Relaxed structures from a DFT study of a vacancy of O at the 180° domain wall on (010) in polar orthorhombic (Pca21) HfO2

They can include metastable forms and reference structures, such as a clean host or a free molecule. Learned potentials proposed many of the starting structures, and made any amorphous part.

The defect with the wall at one place (Hf56O111, charge +2), relaxed in r2SCAN+rVV10:
167
Lattice="5.0433 5.2312 0 -5.0433 5.2312 0 -0.0003 0.0004 35.0607" pbc="T T T"
O -1.264 1.367 0.234
O -3.785 6.481 0.233
O 1.258 6.481 0.233
O -1.264 6.598 0.234
Hf 0.036 2.797 1.158
Hf -2.486 5.048 1.156
Hf 2.558 5.048 1.156
Hf 0.036 8.029 1.158
O -3.128 3.276 2.107
O 1.915 3.276 2.107
O -0.608 4.566 2.107
O -0.608 9.798 2.107
O -0.593 1.947 2.89
O -3.116 5.893 2.89
O 1.927 5.893 2.89
O -0.593 7.178 2.891
Hf 0.064 0.173 3.833
Hf 0.064 5.404 3.832
Hf -2.458 7.665 3.831
Hf 2.585 7.665 3.831
O -1.202 3.854 4.785
O -3.725 3.981 4.785
O 1.318 3.981 4.785
O -1.202 9.085 4.785
O -1.194 1.238 5.221
O -1.194 6.469 5.222
O -3.715 6.597 5.222
O 1.329 6.597 5.221
Hf 0.068 2.785 6.139
Hf -2.453 5.047 6.139
Hf 2.591 5.047 6.138
Hf 0.069 8.015 6.139
O -3.104 3.276 7.117
O 1.938 3.277 7.117
O -0.584 4.553 7.118
O -0.584 9.784 7.116
O -0.57 1.946 7.901
O -3.092 5.88 7.901
O 1.95 5.88 7.899
O -0.57 7.178 7.901
Hf 0.076 0.17 8.814
Hf 0.077 5.401 8.816
Hf -2.444 7.656 8.813
Hf 2.598 7.653 8.814
O 1.308 3.86 9.779
O -1.212 3.962 9.779
O 1.309 9.089 9.774
O -1.213 9.196 9.775
O -1.184 1.231 10.237
O -1.185 6.46 10.236
O -3.705 6.592 10.233
O 1.338 6.589 10.235
Hf 0.036 2.779 11.109
Hf -2.495 5.041 11.104
Hf 2.559 5.038 11.112
Hf 0.032 8.011 11.111
O -1.817 3.288 12.125
O -4.357 4.543 12.112
O 0.706 4.527 12.136
O -1.829 8.503 12.118
O 0.647 1.936 12.894
O -1.881 5.871 12.896
O 3.18 5.869 12.894
O 0.662 7.16 12.879
Hf 0.001 0.158 13.792
Hf -0.033 5.391 13.775
Hf -2.546 7.665 13.789
Hf 2.525 7.654 13.773
O -1.22 3.973 14.848
O 3.794 3.984 14.811
O 1.297 9.061 14.763
O 1.262 3.809 14.865
O -1.291 1.385 15.227
O -3.814 6.443 15.244
O 1.22 6.421 15.206
O -1.293 6.648 15.2
Hf -2.501 5.063 16.114
Hf 2.498 5.064 16.068
Hf 0.043 7.994 16.091
Hf -0.017 2.738 16.186
O -4.248 4.482 17.099
O -1.745 3.374 17.256
O 0.836 4.381 17.311
O -1.586 8.756 17.299
O -1.79 6.022 17.788
O 3.065 6.016 17.799
O 0.651 7.149 17.866
O 0.677 1.753 18.001
Hf 4.727 5.185 18.589
Hf 2.442 2.541 18.726
Hf -0.108 5.381 18.794
Hf 2.439 7.735 18.864
O 1.113 9.172 19.808
O 3.601 4.028 19.87
O -1.395 4.101 19.892
O 1.134 3.628 19.953
O -1.18 1.397 20.148
O 1.11 6.425 20.211
O -1.688 6.687 20.247
Hf -0.173 8.02 21.228
Hf -0.225 2.863 21.305
Hf -2.658 5.049 21.322
Hf 2.383 5.052 21.259
O 0.563 9.768 22.144
O -1.978 3.374 22.225
O 0.597 4.557 22.239
O 3.159 3.376 22.252
O 0.777 1.809 22.675
O 3.175 6.025 22.837
O -1.848 5.954 22.904
O 0.614 7.168 22.879
Hf -0.112 0.166 23.906
Hf -2.596 7.688 23.928
Hf -0.089 5.423 23.957
Hf 2.394 7.685 23.972
O 1.142 3.824 24.835
O -1.383 4.026 24.843
O 1.13 9.086 24.837
O 3.666 4.038 24.853
O 1.163 1.235 25.187
O -1.339 1.398 25.231
O 1.184 6.477 25.264
O -1.346 6.642 25.27
Hf -0.102 2.797 26.26
Hf -2.627 5.082 26.26
Hf 2.428 5.063 26.274
Hf -0.101 8.041 26.279
O -1.941 3.308 27.178
O 3.114 3.31 27.198
O 0.588 4.563 27.182
O 0.589 9.804 27.187
O 0.636 1.928 27.906
O -1.898 5.932 27.921
O 3.152 5.942 27.915
O 0.622 7.167 27.925
Hf -0.059 0.184 28.944
Hf -0.061 5.411 28.939
Hf -2.58 7.681 28.945
Hf 2.461 7.688 28.939
O 1.193 3.857 29.846
O -1.328 4.004 29.847
O 3.716 4.006 29.849
O 1.193 9.092 29.848
O -1.309 1.385 30.271
O -3.831 6.481 30.274
O 1.214 6.479 30.273
O -1.308 6.612 30.276
Hf -0.059 2.8 31.255
Hf -2.58 5.06 31.254
Hf 2.463 5.062 31.253
Hf -0.058 8.03 31.255
O -1.921 3.285 32.178
O 3.122 3.284 32.177
O 0.602 4.574 32.178
O 0.603 9.805 32.178
O 0.626 1.953 32.957
O -1.895 5.902 32.958
O 3.15 5.903 32.956
O 0.627 7.184 32.957
Hf -0.019 0.184 33.929
Hf -0.019 5.415 33.929
Hf -2.541 7.668 33.928
Hf 2.502 7.668 33.928
O -1.238 3.864 34.833
O -3.76 3.986 34.834
O 1.283 3.986 34.834
O -1.238 9.095 34.833

The defect with the wall at one place (Hf56O111, charge +2), relaxed in r2SCAN+rVV10:
167
Lattice="5.0433 5.2312 0 -5.0433 5.2312 0 -0.0003 0.0004 35.0607" pbc="T T T"
O 1.123 1.255 0.224
O 1.123 6.49 0.226
O -1.398 6.616 0.227
O 3.646 6.619 0.227
Hf -0.087 2.806 1.095
Hf -2.618 5.069 1.099
Hf 2.429 5.067 1.102
Hf -0.098 8.041 1.103
O 1.775 3.305 2.103
O -0.765 4.559 2.116
O 4.291 4.576 2.109
O 1.755 8.552 2.127
O -0.701 1.976 2.887
O -3.23 5.912 2.884
O 1.799 5.918 2.87
O -0.718 7.21 2.885
Hf -0.036 0.182 3.78
Hf -0.064 5.425 3.764
Hf -2.583 7.689 3.783
Hf 2.494 7.688 3.765
O -1.362 3.875 4.839
O 3.711 3.863 4.801
O 1.164 4.018 4.753
O -3.844 4.038 4.856
O 1.231 1.404 5.234
O 3.754 6.431 5.191
O -1.292 6.463 5.218
O 1.241 6.658 5.197
Hf -0.081 2.784 6.105
Hf 2.418 5.084 6.082
Hf -0.037 8.015 6.059
Hf -2.565 5.109 6.176
O 1.667 3.365 7.089
O -0.837 4.473 7.247
O 4.048 4.322 7.29
O 1.626 8.697 7.302
O -0.792 1.825 7.779
O -0.603 7.063 7.79
O 1.81 5.93 7.857
O -3.259 6.094 7.991
Hf -2.265 7.894 8.58
Hf 0.02 0.076 8.717
Hf 2.569 7.698 8.785
Hf 0.022 5.344 8.854
O 1.348 3.906 9.798
O -1.187 3.747 9.883
O -3.716 4.22 9.944
O -1.14 9.051 9.861
O -1.403 6.451 10.138
O -0.894 1.161 10.237
O 1.351 6.654 10.202
Hf 2.635 5.058 11.219
Hf 0.077 2.799 11.313
Hf -2.356 4.984 11.296
Hf 0.079 8.027 11.25
O 1.899 3.31 12.135
O -0.603 4.474 12.216
O 1.865 8.522 12.23
O -0.697 9.703 12.243
O -3.358 6.038 12.667
O -0.713 7.054 12.828
O -0.733 1.894 12.895
O 1.848 5.91 12.87
Hf 0.015 0.16 13.919
Hf -2.47 7.682 13.897
Hf 2.551 7.656 13.948
Hf 0.068 5.394 13.963
O -1.198 3.821 14.833
O -3.723 4.024 14.826
O 1.332 3.993 14.828
O -1.203 9.04 14.844
O 1.299 1.382 15.178
O -1.242 6.449 15.222
O 3.808 6.436 15.261
O 1.277 6.602 15.255
Hf 0.045 2.766 16.251
Hf 2.563 5.037 16.27
Hf -2.48 5.05 16.251
Hf 0.034 8.015 16.265
O 1.872 3.275 17.178
O -0.64 4.539 17.169
O 1.873 8.516 17.174
O -0.652 9.768 17.19
O -0.684 1.915 17.912
O -3.218 5.92 17.896
O 1.84 5.912 17.916
O -0.691 7.136 17.905
Hf -0.001 0.166 18.936
Hf 0.001 5.391 18.929
Hf -2.522 7.664 18.934
Hf 2.523 7.667 18.93
O -1.253 3.843 19.838
O -3.774 3.99 19.837
O 1.269 3.987 19.839
O -1.254 9.072 19.84
O 1.25 1.367 20.265
O -1.273 6.462 20.262
O 3.77 6.466 20.267
O 1.248 6.6 20.264
Hf -0.002 2.787 21.245
Hf -2.523 5.048 21.246
Hf 2.519 5.048 21.245
Hf -0.001 8.017 21.244
O 1.858 3.274 22.169
O -0.661 4.563 22.169
O 4.382 4.563 22.168
O 1.859 8.505 22.169
O -0.688 1.945 22.948
O -3.209 5.895 22.948
O 1.834 5.895 22.948
O -0.689 7.175 22.946
Hf -0.042 0.179 23.918
Hf -0.041 5.411 23.919
Hf -2.563 7.663 23.92
Hf 2.48 7.663 23.92
O 1.178 3.862 24.825
O -1.344 3.984 24.824
O 3.699 3.984 24.824
O 1.178 9.093 24.825
O 1.203 1.366 25.284
O -1.318 6.48 25.285
O 3.725 6.48 25.285
O 1.203 6.597 25.284
Hf -0.096 2.799 26.208
Hf 2.426 5.05 26.209
Hf -2.618 5.05 26.209
Hf -0.096 8.03 26.208
O -1.974 3.281 27.158
O 3.069 3.281 27.159
O 0.546 4.572 27.158
O 0.546 9.803 27.158
O 0.534 1.955 27.942
O -1.989 5.9 27.942
O 3.054 5.9 27.942
O 0.534 7.186 27.942
Hf -0.124 0.183 28.883
Hf -0.124 5.413 28.883
Hf -2.646 7.675 28.884
Hf 2.398 7.675 28.884
O 1.143 3.867 29.837
O -1.38 3.993 29.837
O 3.664 3.993 29.836
O 1.143 9.098 29.837
O 1.133 1.251 30.273
O 1.133 6.482 30.273
O -1.388 6.61 30.273
O 3.655 6.61 30.273
Hf -0.13 2.801 31.191
Hf -2.651 5.063 31.191
Hf 2.392 5.063 31.191
Hf -0.129 8.031 31.189
O -1.998 3.295 32.169
O 3.045 3.295 32.168
O 0.522 4.572 32.168
O 0.523 9.802 32.169
O 0.51 1.967 32.952
O -2.012 5.902 32.952
O 3.031 5.901 32.953
O 0.511 7.199 32.951
Hf -0.139 0.192 33.864
Hf -0.137 5.426 33.865
Hf -2.658 7.678 33.866
Hf 2.384 7.678 33.868
O -1.37 3.885 34.83
O 3.674 3.883 34.826
O 1.152 3.99 34.826
O 1.153 9.219 34.831

The defect with the wall at one place (Hf56O111, charge +2), relaxed in r2SCAN+rVV10:
167
Lattice="5.0433 5.2312 0 -5.0433 5.2312 0 -0.0003 0.0004 35.0607" pbc="T T T"
O -1.269 1.363 0.232
O -3.79 6.47 0.23
O 1.253 6.47 0.23
O -1.269 6.594 0.232
Hf 0.033 2.788 1.131
Hf -2.488 5.042 1.129
Hf 2.555 5.042 1.129
Hf 0.034 8.019 1.13
O -3.134 3.273 2.106
O 1.908 3.274 2.108
O -0.614 4.554 2.106
O -0.615 9.784 2.108
O -0.588 1.945 2.89
O -3.112 5.882 2.888
O 1.933 5.881 2.889
O -0.588 7.175 2.89
Hf 0.066 0.166 3.805
Hf 0.068 5.396 3.806
Hf -2.454 7.656 3.804
Hf 2.588 7.656 3.805
O -1.208 3.848 4.785
O -3.731 3.973 4.782
O 1.314 3.972 4.79
O -1.209 9.077 4.79
O -1.185 6.454 5.219
O 3.858 6.457 5.221
O -3.706 6.593 5.223
O 1.337 6.589 5.223
Hf 0.067 2.773 6.114
Hf -2.457 5.042 6.114
Hf 2.593 5.04 6.118
Hf 0.068 8.003 6.115
O -3.1 3.265 7.105
O 1.921 3.284 7.133
O -0.607 4.528 7.13
O -0.584 9.768 7.126
O -0.558 1.935 7.899
O -3.088 5.87 7.907
O 1.955 5.866 7.91
O -0.573 7.165 7.888
Hf 0.089 0.158 8.8
Hf 0.073 5.391 8.787
Hf -2.447 7.648 8.799
Hf 2.619 7.652 8.778
O 1.331 9.078 9.739
O 1.294 3.848 9.824
O -1.187 3.933 9.82
O -1.218 9.176 9.779
O -1.169 1.218 10.245
O -1.174 6.46 10.213
O 1.346 6.583 10.227
O -3.693 6.604 10.265
Hf -2.472 5.041 11.101
Hf 2.528 5.054 11.052
Hf 0.066 8.001 11.075
Hf 0.018 2.753 11.163
O -4.298 4.529 12.041
O -1.791 3.32 12.199
O 0.774 4.426 12.25
O -1.653 8.691 12.225
O -1.816 5.976 12.812
O 3.041 5.968 12.831
O 0.62 7.185 12.888
O 0.67 1.785 13.018
Hf 4.759 5.219 13.596
Hf -2.572 7.75 13.719
Hf -0.091 5.395 13.793
Hf 2.451 7.725 13.855
O 3.636 4.011 14.839
O 1.144 9.2 14.78
O 1.165 3.652 14.923
O -1.37 4.079 14.863
O -1.153 1.385 15.153
O 1.146 6.443 15.209
O -1.638 6.671 15.243
Hf 2.419 5.051 16.234
Hf -0.143 8.024 16.211
Hf -0.19 2.873 16.283
Hf -2.626 5.039 16.305
O 0.589 9.772 17.125
O -1.949 3.366 17.204
O 3.18 3.372 17.228
O 0.618 4.566 17.214
O 0.791 1.815 17.662
O 3.185 6.016 17.828
O -1.837 5.949 17.894
O 0.625 7.174 17.869
Hf -0.093 0.166 18.89
Hf -0.071 5.423 18.94
Hf -2.577 7.688 18.91
Hf 2.413 7.683 18.956
O 1.158 3.825 19.815
O -1.366 4.025 19.825
O 3.683 4.037 19.834
O 1.147 9.086 19.82
O 1.18 1.236 20.169
O -1.321 1.397 20.215
O 1.202 6.477 20.247
O -1.329 6.641 20.253
Hf -0.087 2.798 21.243
Hf -2.611 5.081 21.243
Hf 2.443 5.063 21.257
Hf -0.086 8.042 21.262
O -1.926 3.309 22.162
O 3.129 3.31 22.182
O 0.604 4.563 22.166
O 0.604 9.803 22.171
O 0.647 1.926 22.886
O -1.887 5.934 22.902
O 3.164 5.944 22.895
O 0.633 7.165 22.906
Hf -0.053 0.182 23.926
Hf -0.055 5.41 23.921
Hf -2.575 7.682 23.927
Hf 2.467 7.689 23.921
O 1.195 3.852 24.834
O -1.325 4.009 24.835
O 3.719 4.011 24.838
O 1.196 9.086 24.836
O -1.303 1.392 25.25
O -3.825 6.474 25.253
O 1.22 6.473 25.252
O -1.303 6.619 25.255
Hf -0.053 2.796 26.242
Hf -2.574 5.064 26.241
Hf 2.468 5.065 26.239
Hf -0.052 8.027 26.241
O -1.895 3.299 27.182
O 3.148 3.298 27.182
O 0.627 4.559 27.182
O 0.628 9.79 27.183
O 0.644 1.934 27.923
O -1.877 5.921 27.924
O 3.167 5.922 27.921
O 0.644 7.165 27.923
Hf -0.036 0.176 28.915
Hf -0.036 5.407 28.915
Hf -2.557 7.676 28.914
Hf 2.486 7.676 28.914
O 1.223 3.854 29.846
O -1.298 3.995 29.846
O 3.746 3.995 29.846
O 1.223 9.085 29.846
O -1.294 1.376 30.273
O -3.815 6.473 30.273
O 1.229 6.473 30.273
O -1.293 6.607 30.273
Hf -0.038 2.791 31.226
Hf -2.559 5.054 31.224
Hf 2.484 5.054 31.225
Hf -0.038 8.023 31.226
O -1.902 3.28 32.175
O 3.141 3.28 32.175
O 0.621 4.563 32.175
O 0.621 9.794 32.175
O 0.628 1.949 32.956
O -1.893 5.891 32.956
O 3.151 5.891 32.956
O 0.628 7.181 32.956
Hf -0.018 0.177 33.901
Hf -0.018 5.408 33.9
Hf -2.54 7.66 33.899
Hf 2.504 7.66 33.899
O -1.243 3.861 34.831
O -3.765 3.974 34.832
O 1.278 3.974 34.832
O -1.243 9.092 34.832

The defect with the wall at one place (Hf56O111, charge +2), relaxed in r2SCAN+rVV10:
167
Lattice="5.0433 5.2312 0 -5.0433 5.2312 0 -0.0003 0.0004 35.0607" pbc="T T T"
O -1.295 1.372 0.231
O -3.817 6.481 0.232
O 1.226 6.481 0.231
O -1.295 6.603 0.231
Hf 0.001 2.799 1.133
Hf -2.521 5.055 1.133
Hf 2.523 5.055 1.133
Hf 0.001 8.03 1.132
O 1.868 3.289 2.109
O -0.654 4.566 2.11
O 4.39 4.566 2.108
O 1.867 8.521 2.11
O -0.637 1.961 2.891
O -3.158 5.895 2.89
O 1.885 5.895 2.89
O -0.638 7.192 2.889
Hf 0.013 0.183 3.807
Hf 0.014 5.417 3.808
Hf -2.507 7.673 3.807
Hf 2.535 7.673 3.809
O -1.269 3.865 4.794
O -3.79 3.994 4.794
O 1.253 3.995 4.792
O -1.268 9.095 4.79
O 1.277 1.387 5.218
O -1.245 6.47 5.222
O 3.799 6.472 5.221
O 1.276 6.622 5.218
Hf 0.004 2.792 6.117
Hf -2.526 5.068 6.119
Hf 2.522 5.066 6.121
Hf -0.004 8.024 6.122
O 1.839 3.312 7.14
O -0.701 4.536 7.149
O 4.355 4.55 7.14
O 1.822 8.555 7.152
O -0.653 1.956 7.889
O -3.183 5.912 7.89
O 1.847 5.918 7.874
O -0.67 7.186 7.89
Hf 0.018 0.172 8.799
Hf -0.003 5.414 8.788
Hf -2.523 7.677 8.806
Hf 2.548 7.679 8.784
O -1.3 3.872 9.841
O -3.788 4.01 9.842
O 1.229 4.001 9.775
O -1.274 9.089 9.805
O 3.808 6.444 10.21
O -1.234 6.466 10.249
O 1.296 6.628 10.22
O 1.287 1.373 10.267
Hf -0.016 2.782 11.121
Hf 2.492 5.075 11.095
Hf 0.027 8.008 11.079
Hf -2.506 5.071 11.176
O 1.819 3.303 12.073
O -3.222 3.353 12.204
O 4.261 4.439 12.188
O -0.68 4.537 12.186
O -0.712 1.893 12.835
O 1.89 5.846 12.933
O -0.537 7.135 12.888
O -3.194 5.995 13.083
Hf -0.012 0.119 13.735
Hf -2.318 7.827 13.67
Hf 2.55 7.664 13.836
Hf 0.008 5.386 13.863
O -1.261 3.982 14.835
O 3.785 4.009 14.82
O 1.254 9.133 14.83
O 1.272 3.551 14.86
O -1.429 6.523 15.225
O 1.303 6.556 15.246
O -0.999 1.243 15.25
Hf 2.55 5.036 16.235
Hf -0.018 8.007 16.217
Hf -0.069 2.845 16.287
Hf -2.495 4.975 16.285
O -4.346 4.538 17.14
O 0.687 4.583 17.145
O -1.834 3.314 17.205
O -1.802 8.559 17.19
O 0.841 1.824 17.719
O -1.779 5.915 17.9
O 3.242 5.96 17.861
O 0.694 7.168 17.902
Hf 0.003 0.147 18.904
Hf 0.011 5.405 18.929
Hf -2.488 7.664 18.911
Hf 2.498 7.661 18.968
O 1.24 3.818 19.795
O -1.282 4.002 19.824
O 3.768 4.008 19.827
O 1.234 9.071 19.83
O -1.238 1.374 20.224
O -3.775 6.459 20.188
O 1.281 6.459 20.253
O -1.241 6.611 20.251
Hf -0.007 2.788 21.239
Hf -2.533 5.06 21.246
Hf 2.519 5.043 21.253
Hf -0.012 8.023 21.261
O -1.854 3.289 22.163
O 0.673 4.55 22.162
O -4.373 4.558 22.172
O -1.851 8.519 22.175
O 0.701 1.914 22.891
O -1.829 5.921 22.905
O 3.216 5.926 22.898
O 0.69 7.15 22.909
Hf -0.002 0.17 23.925
Hf -0.002 5.397 23.922
Hf -2.524 7.671 23.928
Hf 2.519 7.677 23.922
O 1.241 3.842 24.835
O -1.28 3.999 24.836
O 3.764 4 24.836
O 1.242 9.075 24.837
O -1.258 1.379 25.251
O -3.78 6.466 25.254
O 1.265 6.465 25.253
O -1.256 6.606 25.255
Hf -0.015 2.79 26.241
Hf -2.536 5.054 26.241
Hf 2.507 5.055 26.24
Hf -0.014 8.021 26.239
O -1.863 3.291 27.182
O -4.385 4.554 27.182
O 0.659 4.554 27.182
O -1.863 8.521 27.181
O 0.667 1.928 27.923
O -1.856 5.918 27.924
O 3.189 5.919 27.922
O 0.667 7.159 27.923
Hf -0.02 0.172 28.914
Hf -0.02 5.404 28.914
Hf -2.542 7.675 28.914
Hf 2.501 7.674 28.915
O 1.233 3.853 29.846
O -1.289 3.995 29.846
O 3.754 3.995 29.846
O 1.233 9.084 29.846
O -1.284 1.374 30.273
O -3.806 6.474 30.273
O 1.237 6.474 30.273
O -1.284 6.606 30.273
Hf -0.035 2.795 31.224
Hf -2.557 5.055 31.225
Hf 2.486 5.054 31.225
Hf -0.035 8.026 31.225
O -1.907 3.281 32.175
O 3.137 3.281 32.175
O 0.615 4.569 32.175
O 0.614 9.8 32.175
O 0.615 1.953 32.956
O -1.907 5.898 32.956
O 3.136 5.898 32.956
O 0.615 7.184 32.956
Hf -0.038 0.183 33.899
Hf -0.038 5.414 33.899
Hf -2.559 7.669 33.9
Hf 2.484 7.669 33.9
O -1.269 3.871 34.834
O -3.79 3.982 34.833
O 1.253 3.982 34.833
O -1.269 9.102 34.833

The defect with the wall at one place (Hf56O111, charge +2), relaxed in r2SCAN+rVV10:
167
Lattice="5.0433 5.2312 0 -5.0433 5.2312 0 -0.0003 0.0004 35.0607" pbc="T T T"
O 1.159 1.252 0.227
O 1.158 6.483 0.227
O -1.362 6.605 0.225
O 3.681 6.605 0.226
Hf -0.066 2.801 1.126
Hf -2.587 5.057 1.127
Hf 2.456 5.058 1.126
Hf -0.066 8.033 1.125
O 1.801 3.293 2.104
O -0.72 4.569 2.105
O 4.323 4.569 2.103
O 1.799 8.525 2.105
O -0.702 1.965 2.885
O -3.223 5.899 2.885
O 1.821 5.9 2.885
O -0.703 7.196 2.883
Hf -0.051 0.188 3.799
Hf -0.05 5.422 3.8
Hf -2.57 7.679 3.799
Hf 2.472 7.679 3.802
O -1.333 3.87 4.791
O 3.712 3.869 4.786
O -3.853 4.001 4.792
O 1.189 4.002 4.787
O 1.214 1.395 5.211
O -1.308 6.474 5.216
O 3.737 6.477 5.215
O 1.213 6.631 5.212
Hf -0.059 2.797 6.109
Hf -2.59 5.077 6.112
Hf 2.458 5.074 6.115
Hf -0.069 8.032 6.116
O 1.767 3.324 7.136
O 4.282 4.554 7.143
O -0.775 4.537 7.15
O 1.745 8.572 7.161
O -0.717 1.959 7.88
O -3.245 5.926 7.878
O 1.782 5.933 7.862
O -0.735 7.194 7.878
Hf -0.032 0.177 8.792
Hf -0.061 5.422 8.776
Hf -2.579 7.692 8.795
Hf 2.498 7.69 8.777
O 3.714 3.857 9.82
O 1.167 4.023 9.771
O -1.361 3.869 9.856
O -3.842 4.043 9.876
O 1.237 1.408 10.244
O 3.76 6.428 10.202
O -1.286 6.459 10.229
O 1.247 6.661 10.207
Hf -0.079 2.784 11.12
Hf 2.421 5.086 11.096
Hf -0.033 8.013 11.076
Hf -2.562 5.109 11.192
O 1.673 3.361 12.099
O 4.056 4.33 12.3
O -0.827 4.48 12.255
O 1.634 8.691 12.315
O -0.798 1.831 12.796
O -0.609 7.068 12.811
O 1.807 5.925 12.875
O -3.266 6.09 13.008
Hf -2.277 7.891 13.597
Hf 0.006 0.083 13.733
Hf 2.557 7.691 13.804
Hf 0.011 5.346 13.872
O 1.329 3.9 14.805
O -1.205 3.758 14.886
O -1.158 9.06 14.87
O -3.735 4.219 14.957
O -1.416 6.46 15.167
O 1.333 6.641 15.223
O -0.917 1.173 15.257
Hf 2.62 5.047 16.231
Hf 0.057 2.813 16.321
Hf -2.372 4.977 16.309
Hf 0.061 8.029 16.262
O 1.907 3.275 17.119
O -0.589 4.503 17.199
O 1.885 8.49 17.21
O -0.684 9.722 17.231
O -3.335 5.999 17.735
O -0.716 1.923 17.941
O 1.857 5.877 17.914
O -0.702 7.083 17.875
Hf -0.034 0.162 18.941
Hf -2.523 7.66 18.917
Hf 0.021 5.405 18.983
Hf 2.507 7.64 18.96
O 1.208 3.831 19.805
O -1.321 3.986 19.806
O 3.715 3.963 19.824
O 1.197 9.082 19.808
O 1.249 1.334 20.218
O -1.292 6.481 20.256
O 3.757 6.46 20.29
O 1.232 6.574 20.282
Hf -0.061 2.775 21.235
Hf -2.585 5.036 21.242
Hf -0.066 8.024 21.248
Hf 2.463 5.023 21.26
O -1.937 3.258 22.142
O 0.578 4.556 22.141
O 0.583 9.794 22.148
O 3.109 3.261 22.161
O 0.601 1.919 22.909
O -1.926 5.896 22.921
O 3.109 5.893 22.934
O 0.591 7.158 22.926
Hf -0.076 0.162 23.925
Hf -0.074 5.393 23.919
Hf -2.596 7.659 23.928
Hf 2.446 7.664 23.921
O 1.174 3.841 24.827
O -1.348 3.985 24.828
O 3.696 3.984 24.833
O 1.174 9.074 24.83
O -3.85 6.462 25.256
O 1.194 6.463 25.257
O -1.326 6.594 25.258
O 3.717 6.599 25.257
Hf -0.083 2.785 26.234
Hf -2.604 5.046 26.236
Hf 2.439 5.048 26.235
Hf -0.082 8.015 26.234
O -1.934 3.284 27.177
O 3.109 3.283 27.177
O 0.587 4.55 27.176
O 0.587 9.781 27.177
O 0.594 1.925 27.922
O -1.929 5.911 27.923
O 3.114 5.911 27.922
O 0.594 7.156 27.923
Hf -0.089 0.169 28.908
Hf -0.089 5.4 28.909
Hf -2.612 7.67 28.91
Hf 2.432 7.67 28.91
O 1.165 3.85 29.841
O -1.357 3.991 29.841
O 3.686 3.991 29.841
O 1.165 9.082 29.842
O 1.168 1.24 30.27
O 1.168 6.471 30.27
O -1.353 6.602 30.27
O 3.69 6.602 30.27
Hf -0.104 2.793 31.218
Hf -2.625 5.053 31.219
Hf 2.418 5.053 31.22
Hf -0.104 8.024 31.218
O -1.974 3.28 32.17
O 3.069 3.28 32.17
O 0.546 4.567 32.17
O 0.546 9.799 32.17
O 0.546 1.954 32.952
O -1.976 5.897 32.952
O 3.067 5.897 32.952
O 0.546 7.185 32.952
Hf -0.105 0.184 33.892
Hf -0.105 5.415 33.892
Hf -2.627 7.669 33.894
Hf 2.416 7.669 33.894
O -1.336 3.872 34.829
O 3.707 3.872 34.828
O 1.186 3.984 34.828
O 1.186 9.215 34.828
